Relaxed crystal structures

NiCoF6 (R-3), relaxed in HSE06:
{"group": "R-3", "cell": {"a": 4.952, "c": 12.934}, "sites": [["Ni", "3a", 0, 0, 0], ["Co", "3b", 0, 0, 0.5], ["F", "18f", -0.0233, 0.3674, 0.7544]]}

CuNiF6 (P21/c), relaxed in r2SCAN+U:
{"group": "P2_1/n", "cell": {"a": 4.81, "b": 5.09, "c": 7.221, "beta": 88.58}, "sites": [["Ni", "2a", 0, 0, 0], ["Cu", "2d", 0, 0, 0.5], ["F", "4e", 0.1226, 0.0295, 0.2536], ["F", "4e", 0.1774, 0.3058, -0.0604], ["F", "4e", 0.3131, -0.1831, -0.0634]]}

NiMnF6 (I4/m), relaxed in r2SCAN+U:
{"group": "I4/m", "cell": {"a": 5.213, "c": 7.576}, "sites": [["Ni", "2a", 0, 0, 0], ["Mn", "2b", 0, 0, 0.5], ["F", "4e", 0, 0, 0.2611], ["F", "8h", 0.3223, 0.201, 0]]}
